Relaxed structures: Ba2ScGaO4F2

In Ba2ScGaO4F2, every Sc atom was replaced by Fe or In. Each began in the structure of Ba2ScGaO4F2, and the atoms and the lattice relaxed within its symmetry.

Ba2ScGaO4F2 (I4/mmm), relaxed in r2SCAN (VASP):
{"group": "I4/mmm", "cell": {"a": 5.718, "c": 8.363}, "sites": [["Ba", "4d", 0, 0.5, 0.25], ["F", "4e", 0, 0, 0.2497], ["Ga", "2b", 0, 0, 0.5], ["O", "8h", 0.2423, 0.2423, 0.5], ["Sc", "2a", 0, 0, 0]]}

Ba2ScGaO4F2 (I4/mmm), relaxed in PBE (SIESTA):
{"group": "I4/mmm", "cell": {"a": 5.778, "c": 8.501}, "sites": [["Ba", "4d", 0, 0.5, 0.25], ["F", "4e", 0, 0, 0.2469], ["Ga", "2b", 0, 0, 0.5], ["O", "8h", 0.2439, 0.2439, 0.5], ["Sc", "2a", 0, 0, 0]]}

Ba2GaFeO4F2 (I4/mmm), spin-polarized, relaxed in r2SCAN (VASP):
{"group": "I4/mmm", "cell": {"a": 5.605, "c": 8.341}, "sites": [["Ba", "4d", 0, 0.5, 0.25], ["F", "4e", 0, 0, 0.251], ["Fe", "2a", 0, 0, 0], ["Ga", "2b", 0, 0, 0.5], ["O", "8h", 0.2481, 0.2481, 0.5]]}

Ba2GaFeO4F2 (I4/mmm), spin-polarized, relaxed in PBE (SIESTA):
{"group": "I4/mmm", "cell": {"a": 5.671, "c": 8.514}, "sites": [["Ba", "4d", 0, 0.5, 0.25], ["F", "4e", 0, 0, 0.2514], ["Fe", "2a", 0, 0, 0], ["Ga", "2b", 0, 0, 0.5], ["O", "8h", 0.2495, 0.2495, 0.5]]}

Ba2InGaO4F2 (I4/mmm), relaxed in r2SCAN (VASP):
{"group": "I4/mmm", "cell": {"a": 5.762, "c": 8.468}, "sites": [["Ba", "4d", 0, 0.5, 0.25], ["F", "4e", 0, 0, 0.258], ["Ga", "2b", 0, 0, 0.5], ["In", "2a", 0, 0, 0], ["O", "8h", 0.2398, 0.2398, 0.5]]}

Ba2InGaO4F2 (I4/mmm), relaxed in PBE (SIESTA):
{"group": "I4/mmm", "cell": {"a": 5.849, "c": 8.63}, "sites": [["Ba", "4d", 0, 0.5, 0.25], ["F", "4e", 0, 0, 0.2573], ["Ga", "2b", 0, 0, 0.5], ["In", "2a", 0, 0, 0], ["O", "8h", 0.24, 0.24, 0.5]]}

Ba2GaFeO4F2 (I4/mmm), held on the lattice of Ba2ScGaO4F2, spin-polarized, relaxed in LDA (Quantum ESPRESSO):
{"group": "I4/mmm", "cell": {"a": 5.636, "c": 8.219}, "sites": [["Ba", "4d", 0, 0.5, 0.25], ["F", "4e", 0, 0, 0.2529], ["Fe", "2a", 0, 0, 0], ["Ga", "2b", 0, 0, 0.5], ["O", "8h", 0.2496, 0.2496, 0.5]]}

Ba2GaFeO4F2 (I4/mmm), held on the lattice of Ba2ScGaO4F2, spin-polarized, relaxed in r2SCAN (VASP):
{"group": "I4/mmm", "cell": {"a": 5.718, "c": 8.363}, "sites": [["Ba", "4d", 0, 0.5, 0.25], ["F", "4e", 0, 0, 0.2509], ["Fe", "2a", 0, 0, 0], ["Ga", "2b", 0, 0, 0.5], ["O", "8h", 0.2479, 0.2479, 0.5]]}

Ba2GaFeO4F2 (I4/mmm), held on the lattice of Ba2ScGaO4F2, spin-polarized, relaxed in PBE (SIESTA):
{"group": "I4/mmm", "cell": {"a": 5.779, "c": 8.501}, "sites": [["Ba", "4d", 0, 0.5, 0.25], ["F", "4e", 0, 0, 0.2507], ["Fe", "2a", 0, 0, 0], ["Ga", "2b", 0, 0, 0.5], ["O", "8h", 0.2492, 0.2492, 0.5]]}
